Relaxed crystal structures

Co3Ru (Pm-3m), relaxed in r2SCAN:
{"group": "Pm-3m", "cell": {"a": 3.623}, "sites": [["Ru", "1a", 0, 0, 0], ["Co", "3c", 0, 0.5, 0.5]]}

LuCo3 (Pm-3m), relaxed in r2SCAN:
{"group": "Pm-3m", "cell": {"a": 3.812}, "sites": [["Lu", "1a", 0, 0, 0], ["Co", "3c", 0, 0.5, 0.5]]}
